Relaxed surfaces of CaSrHgSn (P4/nmm)

Miller indices refer to the conventional cell with roughly a = 5.5 Å, c = 7.8 Å. A slab's termination, or an adsorbate's site, needn't be the most stable one. Unless it was free, the lattice is the bulk crystal's, which may come from another functional.

A (101) slab (6 Ca, 6 Hg, 6 Sn and 6 Sr atoms), relaxed in r2SCAN:
24
Lattice="5.5457 0 0 0 9.5869 0 0 0 28.7664" pbc="T T F"
Hg 4.159 2.475 7.832
Sr 4.159 8.828 8.698
Ca 1.386 3.925 8.797
Sn 4.159 5.481 9.658
Sn 1.386 0.842 9.915
Ca 4.159 2.393 11.033
Sr 1.386 7.134 10.999
Hg 1.386 3.811 12.027
Hg 4.159 8.914 12.163
Sr 4.159 5.575 13.241
Ca 1.386 0.747 13.271
Sn 4.159 2.253 14.296
Sn 1.386 7.26 14.47
Sr 1.386 3.937 15.525
Ca 4.159 8.766 15.495
Hg 1.386 0.598 16.603
Hg 4.159 5.702 16.739
Ca 1.386 7.12 17.733
Sr 4.159 2.378 17.768
Sn 4.159 8.67 18.852
Sn 1.386 4.031 19.108
Ca 4.159 5.588 19.97
Sr 1.386 0.685 20.069
Hg 1.386 7.037 20.934

A (101) slab (6 Ca, 6 Hg, 6 Sn and 6 Sr atoms), relaxed in r2SCAN:
24
Lattice="5.5457 0 0 0 9.5869 0 0 0 29.1755" pbc="T T F"
Hg 1.386 0.671 7.928
Sr 4.159 2.39 8.877
Ca 1.386 7.147 9.071
Sn 4.159 8.67 9.888
Sn 1.386 4.073 10.093
Ca 4.159 5.592 11.151
Sr 1.386 0.774 11.274
Hg 1.386 6.985 12.278
Hg 4.159 2.564 12.354
Sr 4.159 8.768 13.44
Ca 1.386 3.957 13.479
Sn 4.159 5.46 14.455
Sn 1.386 0.881 14.721
Ca 4.159 2.385 15.696
Sr 1.386 7.161 15.736
Hg 1.386 3.778 16.822
Hg 4.159 8.944 16.897
Sr 4.159 5.567 17.901
Ca 1.386 0.75 18.025
Sn 4.159 2.268 19.082
Sn 1.386 7.258 19.287
Ca 4.159 8.782 20.104
Sr 1.386 3.952 20.299
Hg 4.159 5.671 21.248

A (100) slab (6 Ca, 6 Hg, 6 Sn and 6 Sr atoms), relaxed in r2SCAN:
24
Lattice="5.5457 0 0 0 7.82 0 0 0 29.2642" pbc="T T F"
Sr 1.386 3.98 7.582
Sn 4.159 6.069 7.741
Hg 4.159 1.695 7.81
Ca 1.386 7.732 7.776
Sn 1.386 1.847 10.382
Hg 1.386 5.97 10.385
Sr 4.159 3.915 10.45
Ca 4.159 7.788 10.55
Sr 1.386 3.908 13.207
Ca 1.386 7.817 13.183
Hg 4.159 1.781 13.322
Sn 4.159 6.007 13.316
Sn 1.386 1.813 15.948
Hg 1.386 6.04 15.942
Ca 4.159 0.003 16.081
Sr 4.159 3.912 16.058
Ca 1.386 0.032 18.714
Sr 1.386 3.905 18.814
Hg 4.159 1.85 18.879
Sn 4.159 5.973 18.882
Ca 4.159 0.088 21.489
Sn 1.386 1.751 21.523
Hg 1.386 6.125 21.454
Sr 4.159 3.84 21.683

A (112) slab (8 Ca, 8 Hg, 8 Sn and 8 Sr atoms), relaxed in r2SCAN:
32
Lattice="7.8428 0 0 0 11.0753 0 0 0 23.9568" pbc="T T F"
Sr 2.016 2.763 7.764
Sr 5.827 2.763 7.764
Ca 2.058 8.254 7.843
Ca 5.785 8.254 7.843
Sn 3.921 10.95 7.808
Hg 0 10.98 7.895
Hg 0 5.578 7.996
Sn 3.921 5.587 8.04
Sn 0 8.201 10.372
Hg 3.921 8.169 10.434
Sn 0 2.848 10.556
Hg 3.921 2.892 10.551
Sr 1.984 11.053 10.646
Sr 5.859 11.053 10.646
Ca 1.96 5.526 10.663
Ca 5.883 5.526 10.663
Ca 1.961 2.741 13.293
Ca 5.882 2.741 13.293
Sr 1.937 8.288 13.311
Sr 5.905 8.288 13.311
Hg 0 5.374 13.406
Sn 3.921 5.418 13.401
Hg 0 0.097 13.523
Sn 3.921 0.066 13.585
Sn 0 2.679 15.917
Hg 3.921 2.688 15.961
Ca 1.864 0.012 16.114
Ca 5.979 0.012 16.114
Sn 0 8.392 16.149
Hg 3.921 8.362 16.062
Sr 1.906 5.503 16.193
Sr 5.937 5.503 16.193

A (201) slab (8 Ca, 8 Hg, 8 Sn and 8 Sr atoms), relaxed in r2SCAN:
32
Lattice="5.5457 0 0 0 16.5942 0 0 0 27.2786" pbc="T T F"
Hg 1.386 1.242 8.018
Sr 4.159 3.068 8.364
Sn 1.386 4.98 9.216
Ca 4.159 6.645 9.704
Ca 1.386 15.223 9.884
Sn 4.159 0.303 10.338
Hg 1.386 8.402 10.32
Sr 4.159 10.719 10.858
Sr 1.386 2.209 11.255
Hg 4.159 4.159 11.663
Sn 1.386 12.61 11.672
Ca 4.159 14.325 12.321
Ca 1.386 5.882 12.416
Sn 4.159 7.756 12.707
Hg 1.386 15.902 13.089
Sr 1.386 9.709 13.497
Sr 4.159 1.325 13.781
Hg 4.159 11.727 14.19
Sn 1.386 3.278 14.572
Ca 4.159 5.152 14.862
Ca 1.386 13.304 14.957
Hg 1.386 6.875 15.616
Sn 4.159 15.018 15.606
Sr 4.159 8.825 16.024
Sr 1.386 0.315 16.421
Sn 1.386 10.731 16.941
Hg 4.159 2.632 16.958
Ca 4.159 12.405 17.395
Ca 1.386 4.389 17.575
Sn 4.159 6.054 18.062
Sr 1.386 7.966 18.915
Hg 4.159 9.792 19.26
